Relaxed structures from a DFT study of AlH3(N(CH3)3) adsorbed on Al-terminated RuAl(100) precovered with 22.3 Ru per nm²

They can include metastable forms and reference structures, such as a clean host or a free molecule. Learned potentials proposed many of the starting structures, and made any amorphous part.

A slab (Al49C3H12NRu60, net moment 0.7 μB), relaxed in rev-vdW-DF2 with the first 48 atoms held:
125
Lattice="10.7907 0 0 -4.1503 9.9606 0 0 0 30" pbc="T T F"
Al 0 0 6
Al 4.15 0.83 6
Al 8.3 1.66 6
Al 1.66 2.49 6
Al 5.81 3.32 6
Al -0.83 4.15 6
Al 3.32 4.98 6
Al 7.471 5.81 6
Al 0.83 6.64 6
Al 4.98 7.471 6
Al -1.66 8.3 6
Al 2.49 9.131 6
Ru 2.075 0.415 7.496
Ru 6.225 1.245 7.496
Ru -0.415 2.075 7.496
Ru 3.735 2.905 7.496
Ru 7.886 3.735 7.496
Ru 1.245 4.565 7.496
Ru 5.395 5.395 7.496
Ru -1.245 6.225 7.496
Ru 2.905 7.056 7.496
Ru 7.055 7.886 7.496
Ru 0.415 8.716 7.496
Ru 4.565 9.546 7.496
Al 0 0 8.993
Al 4.15 0.83 8.993
Al 8.3 1.66 8.993
Al 1.66 2.49 8.993
Al 5.81 3.32 8.993
Al -0.83 4.15 8.993
Al 3.32 4.98 8.993
Al 7.471 5.81 8.993
Al 0.83 6.64 8.993
Al 4.98 7.471 8.993
Al -1.66 8.3 8.993
Al 2.49 9.131 8.993
Ru 2.075 0.415 10.489
Ru 6.225 1.245 10.489
Ru -0.415 2.075 10.489
Ru 3.735 2.905 10.489
Ru 7.886 3.735 10.489
Ru 1.245 4.565 10.489
Ru 5.395 5.395 10.489
Ru -1.245 6.225 10.489
Ru 2.905 7.056 10.489
Ru 7.055 7.886 10.489
Ru 0.415 8.716 10.489
Ru 4.565 9.546 10.489
Al 5.807 3.32 11.948
Al 4.147 0.826 11.975
Al 8.316 1.646 11.954
Al 1.66 2.49 11.974
Al -0.825 4.153 11.972
Al 3.299 4.991 11.957
Al 7.475 5.817 11.973
Al 0.812 6.65 11.977
Al 4.98 7.476 11.973
Al -1.659 8.299 11.99
Al 2.49 9.129 11.974
Al -4.132 9.946 11.976
Ru 7.889 3.708 13.446
Ru 5.367 5.391 13.445
Ru 2.086 0.409 13.519
Ru 6.25 1.253 13.451
Ru -0.4 2.047 13.48
Ru 3.732 2.932 13.458
Ru 1.226 4.591 13.489
Ru -1.252 6.228 13.53
Ru 2.872 7.065 13.489
Ru 7.065 7.878 13.527
Ru 0.41 8.72 13.523
Ru 4.595 9.543 13.492
Al 7.42 5.732 14.837
Al 4.202 0.892 14.852
Al 8.335 1.641 14.892
Al 1.664 2.525 14.868
Al 5.819 3.329 14.854
Al -0.847 4.096 14.863
Al 3.282 5.02 14.901
Al 4.945 7.446 14.863
Al 2.52 9.166 14.872
Al 0.795 6.673 14.972
Al -1.652 8.3 14.973
Al -4.107 9.937 14.955
Ru 3.76 2.974 16.449
Ru 2.248 0.618 16.54
Ru 6.271 1.307 16.519
Ru 7.874 3.673 16.519
Ru 1.156 4.519 16.528
Ru 5.348 5.378 16.502
Ru -0.345 2.087 16.577
Ru -1.444 5.986 16.564
Ru 2.918 7.17 16.575
Ru 6.926 7.614 16.554
Ru 0.56 8.982 16.589
Ru 4.583 9.485 16.562
Ru -1.654 8.276 17.585
Ru 0.66 6.742 17.713
Ru -3.988 9.827 17.751
Ru 8.349 1.631 18.017
Ru 3.261 5.005 18.012
Ru 4.243 1.077 18.136
Ru 1.8 2.594 18.118
Ru 5.795 3.34 18.068
Ru -0.94 4.043 18.082
Ru 7.344 5.627 18.106
Ru 4.941 7.393 18.081
Ru 2.59 9.258 18.088
H 2.161 4.109 19.206
H 2.82 1.594 19.345
H 5.391 2.051 19.308
Al 3.845 3.21 19.607
N 3.799 3.202 21.619
H 1.786 2.537 21.719
H 5.655 4.226 21.71
H 1.991 4.309 21.701
H 4.219 5.281 21.677
H 3.757 1.087 21.771
H 5.389 1.807 21.779
C 4.36 1.926 22.141
C 2.398 3.369 22.094
C 4.63 4.348 22.085
H 4.35 1.942 23.243
H 2.381 3.384 23.196
H 4.629 4.382 23.187

A slab (Al49C3H12NRu60, net moment 6.7 μB), relaxed in rev-vdW-DF2 with the first 48 atoms held:
125
Lattice="10.7907 0 0 -4.1503 9.9606 0 0 0 30" pbc="T T F"
Al 0 0 6
Al 4.15 0.83 6
Al 8.3 1.66 6
Al 1.66 2.49 6
Al 5.81 3.32 6
Al -0.83 4.15 6
Al 3.32 4.98 6
Al 7.471 5.81 6
Al 0.83 6.64 6
Al 4.98 7.471 6
Al -1.66 8.3 6
Al 2.49 9.131 6
Ru 2.075 0.415 7.496
Ru 6.225 1.245 7.496
Ru -0.415 2.075 7.496
Ru 3.735 2.905 7.496
Ru 7.886 3.735 7.496
Ru 1.245 4.565 7.496
Ru 5.395 5.395 7.496
Ru -1.245 6.225 7.496
Ru 2.905 7.056 7.496
Ru 7.055 7.886 7.496
Ru 0.415 8.716 7.496
Ru 4.565 9.546 7.496
Al 0 0 8.993
Al 4.15 0.83 8.993
Al 8.3 1.66 8.993
Al 1.66 2.49 8.993
Al 5.81 3.32 8.993
Al -0.83 4.15 8.993
Al 3.32 4.98 8.993
Al 7.471 5.81 8.993
Al 0.83 6.64 8.993
Al 4.98 7.471 8.993
Al -1.66 8.3 8.993
Al 2.49 9.131 8.993
Ru 2.075 0.415 10.489
Ru 6.225 1.245 10.489
Ru -0.415 2.075 10.489
Ru 3.735 2.905 10.489
Ru 7.886 3.735 10.489
Ru 1.245 4.565 10.489
Ru 5.395 5.395 10.489
Ru -1.245 6.225 10.489
Ru 2.905 7.056 10.489
Ru 7.055 7.886 10.489
Ru 0.415 8.716 10.489
Ru 4.565 9.546 10.489
Al 4.152 0.831 11.97
Al 8.3 1.658 11.973
Al 1.66 2.492 11.971
Al 5.81 3.318 11.97
Al -0.828 4.151 11.971
Al 3.318 4.98 11.971
Al 7.472 5.812 11.971
Al 0.83 6.639 11.971
Al 4.98 7.474 11.972
Al -1.661 8.298 11.971
Al 2.492 9.132 11.973
Al 6.637 9.959 11.972
Ru 2.072 0.412 13.478
Ru 6.228 1.244 13.489
Ru -0.417 2.072 13.483
Ru 3.737 2.904 13.482
Ru 7.886 3.736 13.483
Ru 1.245 4.566 13.484
Ru 5.397 5.399 13.478
Ru -1.246 6.226 13.484
Ru 2.907 7.058 13.483
Ru 7.055 7.886 13.49
Ru 0.415 8.715 13.483
Ru 4.565 9.546 13.497
Al 0.004 0.001 14.91
Al 4.145 0.822 14.893
Al 8.305 1.665 14.909
Al 1.657 2.476 14.898
Al 5.815 3.328 14.893
Al -0.838 4.147 14.905
Al 3.332 4.989 14.898
Al 7.466 5.811 14.901
Al 0.83 6.649 14.905
Al 4.98 7.466 14.91
Al -1.663 8.304 14.901
Al 2.487 9.124 14.909
Ru 3.747 2.897 16.496
Ru 7.85 3.744 16.539
Ru 1.26 4.555 16.461
Ru -1.251 6.229 16.534
Ru 0.394 8.745 16.539
Ru 2.073 0.415 16.566
Ru 6.22 1.249 16.552
Ru -0.395 2.074 16.556
Ru 5.395 5.397 16.566
Ru 2.913 7.038 16.556
Ru 7.066 7.878 16.56
Ru 4.56 9.549 16.559
Ru 4.158 0.849 18.032
Ru 8.298 1.666 18.011
Ru 1.709 2.548 18.047
Ru 5.796 3.306 18.032
Ru -0.849 4.146 18.05
Ru 3.285 4.913 18.047
Ru 7.472 5.817 18.039
Ru 0.826 6.66 18.05
Ru 4.996 7.491 18.031
Ru -1.665 8.297 18.038
Ru 2.483 9.131 18.011
Ru 6.627 9.938 18.031
H 2.714 3.587 19.253
Al 1.106 4.658 19.497
H -0.931 4.106 19.69
H 0.829 6.751 19.69
H 2.009 2.618 21.495
N 1.218 4.588 21.52
H 3.34 4.667 21.487
H 0.233 2.711 21.618
H 2.533 6.252 21.612
H -0.864 4.877 21.807
H 0.107 6.374 21.799
C 2.503 5.207 21.949
C 1.175 3.164 21.954
C 0.082 5.329 22.131
H 2.585 5.163 23.048
H 1.248 3.111 23.053
H 0.16 5.284 23.23

A slab (Al49C3H12NRu60, net moment 0.7 μB), relaxed in rev-vdW-DF2 with the first 48 atoms held:
125
Lattice="10.7907 0 0 -4.1503 9.9606 0 0 0 30" pbc="T T F"
Al 0 0 6
Al 4.15 0.83 6
Al 8.3 1.66 6
Al 1.66 2.49 6
Al 5.81 3.32 6
Al -0.83 4.15 6
Al 3.32 4.98 6
Al 7.471 5.81 6
Al 0.83 6.64 6
Al 4.98 7.471 6
Al -1.66 8.3 6
Al 2.49 9.131 6
Ru 2.075 0.415 7.496
Ru 6.225 1.245 7.496
Ru -0.415 2.075 7.496
Ru 3.735 2.905 7.496
Ru 7.886 3.735 7.496
Ru 1.245 4.565 7.496
Ru 5.395 5.395 7.496
Ru -1.245 6.225 7.496
Ru 2.905 7.056 7.496
Ru 7.055 7.886 7.496
Ru 0.415 8.716 7.496
Ru 4.565 9.546 7.496
Al 0 0 8.993
Al 4.15 0.83 8.993
Al 8.3 1.66 8.993
Al 1.66 2.49 8.993
Al 5.81 3.32 8.993
Al -0.83 4.15 8.993
Al 3.32 4.98 8.993
Al 7.471 5.81 8.993
Al 0.83 6.64 8.993
Al 4.98 7.471 8.993
Al -1.66 8.3 8.993
Al 2.49 9.131 8.993
Ru 2.075 0.415 10.489
Ru 6.225 1.245 10.489
Ru -0.415 2.075 10.489
Ru 3.735 2.905 10.489
Ru 7.886 3.735 10.489
Ru 1.245 4.565 10.489
Ru 5.395 5.395 10.489
Ru -1.245 6.225 10.489
Ru 2.905 7.056 10.489
Ru 7.055 7.886 10.489
Ru 0.415 8.716 10.489
Ru 4.565 9.546 10.489
Al 4.153 0.831 11.948
Al 8.301 1.66 11.974
Al 1.644 2.504 11.954
Al 5.814 3.324 11.975
Al -0.849 4.165 11.976
Al 3.32 4.982 11.974
Al 7.47 5.812 11.99
Al 0.83 6.635 11.973
Al 4.998 7.46 11.977
Al -1.665 8.294 11.973
Al 2.511 9.12 11.957
Al 6.635 9.958 11.972
Ru 2.071 0.443 13.446
Ru 0.443 8.72 13.445
Ru 6.229 1.218 13.458
Ru -0.43 2.104 13.48
Ru 3.71 2.898 13.451
Ru 7.874 3.742 13.519
Ru 1.215 4.569 13.492
Ru 5.401 5.391 13.523
Ru -1.254 6.234 13.527
Ru 2.938 7.046 13.489
Ru 7.062 7.883 13.53
Ru 4.584 9.52 13.489
Al -1.61 8.379 14.837
Al 0.016 0.054 14.863
Al 4.142 0.821 14.855
Al 8.297 1.625 14.868
Al 1.626 2.51 14.892
Al 5.759 3.258 14.852
Al 3.29 4.945 14.872
Al 0.866 6.665 14.863
Al 2.528 9.091 14.901
Al -0.873 4.174 14.955
Al 7.463 5.811 14.973
Al 5.015 7.439 14.972
Ru 6.2 1.176 16.449
Ru 2.087 0.478 16.519
Ru 3.689 2.844 16.519
Ru 7.713 3.533 16.539
Ru 0.463 8.733 16.503
Ru 4.654 9.591 16.528
Ru -0.485 2.063 16.577
Ru 1.228 4.627 16.562
Ru 5.25 5.13 16.588
Ru -1.115 6.497 16.554
Ru 2.893 6.942 16.575
Ru 7.255 8.125 16.564
Ru 7.464 5.835 17.584
Ru 5.151 7.369 17.714
Ru -0.992 4.283 17.75
Ru 1.611 2.52 18.017
Ru 2.549 9.106 18.013
Ru 0.109 0.107 18.081
Ru 4.166 0.811 18.068
Ru 8.161 1.556 18.119
Ru 5.717 3.074 18.135
Ru 3.221 4.854 18.088
Ru 0.869 6.719 18.081
Ru -1.534 8.484 18.106
H 7.802 0.042 19.204
H 4.572 2.1 19.309
H 7.145 2.557 19.343
Al 6.117 0.942 19.608
N 6.163 0.961 21.62
H 4.251 0.046 21.717
H 8.211 1.508 21.714
H 1.474 8.871 21.693
H 3.754 9.711 21.706
H 4.658 2.448 21.772
H 6.33 3.071 21.762
C 7.553 0.716 22.094
C 5.678 2.27 22.135
C 1.117 9.829 22.093
H 7.57 0.705 23.196
H 5.687 2.259 23.237
H 1.115 9.803 23.196

A slab (Al49C3H12NRu60, net moment 4.1 μB), relaxed in rev-vdW-DF2 with the first 48 atoms held:
125
Lattice="10.7907 0 0 -4.1503 9.9606 0 0 0 30" pbc="T T F"
Al 0 0 6
Al 4.15 0.83 6
Al 8.3 1.66 6
Al 1.66 2.49 6
Al 5.81 3.32 6
Al -0.83 4.15 6
Al 3.32 4.98 6
Al 7.471 5.81 6
Al 0.83 6.64 6
Al 4.98 7.471 6
Al -1.66 8.3 6
Al 2.49 9.131 6
Ru 2.075 0.415 7.496
Ru 6.225 1.245 7.496
Ru -0.415 2.075 7.496
Ru 3.735 2.905 7.496
Ru 7.886 3.735 7.496
Ru 1.245 4.565 7.496
Ru 5.395 5.395 7.496
Ru -1.245 6.225 7.496
Ru 2.905 7.056 7.496
Ru 7.055 7.886 7.496
Ru 0.415 8.716 7.496
Ru 4.565 9.546 7.496
Al 0 0 8.993
Al 4.15 0.83 8.993
Al 8.3 1.66 8.993
Al 1.66 2.49 8.993
Al 5.81 3.32 8.993
Al -0.83 4.15 8.993
Al 3.32 4.98 8.993
Al 7.471 5.81 8.993
Al 0.83 6.64 8.993
Al 4.98 7.471 8.993
Al -1.66 8.3 8.993
Al 2.49 9.131 8.993
Ru 2.075 0.415 10.489
Ru 6.225 1.245 10.489
Ru -0.415 2.075 10.489
Ru 3.735 2.905 10.489
Ru 7.886 3.735 10.489
Ru 1.245 4.565 10.489
Ru 5.395 5.395 10.489
Ru -1.245 6.225 10.489
Ru 2.905 7.056 10.489
Ru 7.055 7.886 10.489
Ru 0.415 8.716 10.489
Ru 4.565 9.546 10.489
Al -0.001 0.001 11.947
Al 4.156 0.829 11.972
Al 8.282 1.673 11.957
Al 1.663 2.496 11.972
Al 5.793 3.333 11.974
Al -0.833 4.155 11.975
Al 3.319 4.983 11.991
Al 7.472 5.805 11.973
Al 0.848 6.63 11.979
Al 4.975 7.465 11.974
Al -1.638 8.286 11.954
Al 2.486 9.129 11.976
Ru 2.085 0.385 13.444
Ru -0.442 2.069 13.448
Ru 7.086 7.889 13.442
Ru 6.207 1.275 13.482
Ru 3.732 2.905 13.522
Ru 7.849 3.744 13.491
Ru 1.248 4.558 13.524
Ru 5.391 5.398 13.523
Ru -1.218 6.222 13.498
Ru 2.915 7.054 13.529
Ru 0.429 8.69 13.495
Ru 4.561 9.573 13.451
Al 1.625 2.413 14.824
Al 5.048 7.539 14.838
Al -4.136 9.95 14.841
Al 4.143 0.788 14.88
Al 8.255 1.693 14.901
Al -0.877 4.123 14.869
Al 7.499 5.845 14.88
Al -1.635 8.283 14.904
Al 2.493 9.192 14.876
Al 5.766 3.344 14.976
Al 3.324 4.966 14.962
Al 0.865 6.614 14.959
Ru 4.601 9.605 16.446
Ru 2.031 0.359 16.527
Ru -0.428 2.023 16.456
Ru 1.118 4.288 16.544
Ru 3.097 7.25 16.492
Ru 7.093 7.952 16.544
Ru 6.168 1.234 16.585
Ru 3.522 2.67 16.581
Ru 7.852 3.817 16.58
Ru 5.526 5.668 16.57
Ru -1.245 6.152 16.582
Ru 0.472 8.744 16.57
Ru 3.32 4.969 17.582
Ru 1.002 6.517 17.717
Ru 5.61 3.451 17.752
Ru 8.35 1.677 18.035
Ru -0.88 4.031 18.047
Ru -1.61 8.282 18.012
Ru 10.735 0.058 18.119
Ru 4.037 0.72 18.085
Ru 1.518 2.307 18.114
Ru 7.537 5.914 18.086
Ru 5.048 7.704 18.142
Ru 2.617 9.173 18.069
H 9.762 1.329 19.182
H 3.499 8.09 19.265
H 6.046 8.692 19.378
Al 4.461 9.757 19.621
N 4.519 9.774 21.63
H 6.576 0.146 21.735
H 9.996 1.468 21.698
H 7.569 1.626 21.69
H 6.639 9.831 21.718
H 5.278 7.799 21.778
H 3.498 7.922 21.795
C 9.934 0.446 22.096
C 7.502 0.61 22.101
C 4.427 8.383 22.152
H 9.95 0.471 23.198
H 7.498 0.646 23.203
H 4.437 8.401 23.255

A slab (Al49C3H12NRu60, net moment 6.8 μB), relaxed in rev-vdW-DF2 with the first 48 atoms held:
125
Lattice="10.7907 0 0 -4.1503 9.9606 0 0 0 30" pbc="T T F"
Al 0 0 6
Al 4.15 0.83 6
Al 8.3 1.66 6
Al 1.66 2.49 6
Al 5.81 3.32 6
Al -0.83 4.15 6
Al 3.32 4.98 6
Al 7.471 5.81 6
Al 0.83 6.64 6
Al 4.98 7.471 6
Al -1.66 8.3 6
Al 2.49 9.131 6
Ru 2.075 0.415 7.496
Ru 6.225 1.245 7.496
Ru -0.415 2.075 7.496
Ru 3.735 2.905 7.496
Ru 7.886 3.735 7.496
Ru 1.245 4.565 7.496
Ru 5.395 5.395 7.496
Ru -1.245 6.225 7.496
Ru 2.905 7.056 7.496
Ru 7.055 7.886 7.496
Ru 0.415 8.716 7.496
Ru 4.565 9.546 7.496
Al 0 0 8.993
Al 4.15 0.83 8.993
Al 8.3 1.66 8.993
Al 1.66 2.49 8.993
Al 5.81 3.32 8.993
Al -0.83 4.15 8.993
Al 3.32 4.98 8.993
Al 7.471 5.81 8.993
Al 0.83 6.64 8.993
Al 4.98 7.471 8.993
Al -1.66 8.3 8.993
Al 2.49 9.131 8.993
Ru 2.075 0.415 10.489
Ru 6.225 1.245 10.489
Ru -0.415 2.075 10.489
Ru 3.735 2.905 10.489
Ru 7.886 3.735 10.489
Ru 1.245 4.565 10.489
Ru 5.395 5.395 10.489
Ru -1.245 6.225 10.489
Ru 2.905 7.056 10.489
Ru 7.055 7.886 10.489
Ru 0.415 8.716 10.489
Ru 4.565 9.546 10.489
Al 4.15 0.831 11.973
Al 8.299 1.661 11.969
Al 1.663 2.49 11.972
Al 5.809 3.319 11.972
Al -0.831 4.152 11.97
Al 3.321 4.977 11.971
Al 7.471 5.811 11.972
Al 0.827 6.642 11.97
Al 4.982 7.47 11.971
Al -1.66 8.301 11.972
Al 2.489 9.132 11.97
Al -4.147 9.959 11.971
Ru 2.08 0.417 13.489
Ru 6.224 1.246 13.49
Ru -0.416 2.075 13.477
Ru 3.737 2.904 13.495
Ru 7.883 3.733 13.484
Ru 1.244 4.568 13.485
Ru 5.394 5.391 13.483
Ru -1.243 6.225 13.487
Ru 2.902 7.054 13.478
Ru 7.057 7.884 13.485
Ru 0.416 8.718 13.487
Ru 4.563 9.548 13.477
Al 10.786 0.008 14.893
Al 4.155 0.829 14.917
Al 8.301 1.661 14.9
Al 1.655 2.496 14.898
Al 5.812 3.32 14.914
Al -0.83 4.144 14.897
Al 3.318 4.983 14.902
Al 7.471 5.798 14.901
Al 0.833 6.643 14.904
Al 4.967 7.47 14.889
Al -1.647 8.303 14.907
Al 2.492 9.131 14.897
Ru 2.06 0.427 16.539
Ru -0.42 2.083 16.54
Ru 7.901 3.717 16.548
Ru 5.388 5.414 16.538
Ru -1.24 6.212 16.541
Ru 2.895 7.062 16.538
Ru 7.048 7.883 16.46
Ru 4.562 9.545 16.531
Ru 6.245 1.235 16.572
Ru 3.721 2.914 16.564
Ru 1.241 4.564 16.559
Ru 0.451 8.71 16.561
Ru 4.148 0.837 18.017
Ru 8.316 1.645 18.045
Ru 1.651 2.494 18.028
Ru 5.805 3.327 18.008
Ru -0.821 4.149 18.037
Ru 3.314 4.991 18.025
Ru 7.471 5.818 18.047
Ru 0.836 6.624 18.04
Ru -1.698 8.299 17.975
Ru 2.511 9.128 18.047
Ru 6.633 9.948 18.049
Ru 4.972 7.484 18.062
Al 7.038 7.878 19.492
H 10.759 0.053 19.679
H 7.507 5.746 19.678
H 4.95 7.513 19.708
H -1.868 6.588 21.429
H -1.555 8.341 21.439
N 7.184 7.801 21.538
H 6.64 5.75 21.629
H -3.394 9.899 21.781
H 5.291 6.894 21.857
C -2.176 7.544 21.869
H 5.719 9.298 21.883
C 6.345 6.701 22.09
C 6.761 9.087 22.155
H -2.052 7.514 22.965
H 6.484 6.647 23.182
H 6.854 9.017 23.252
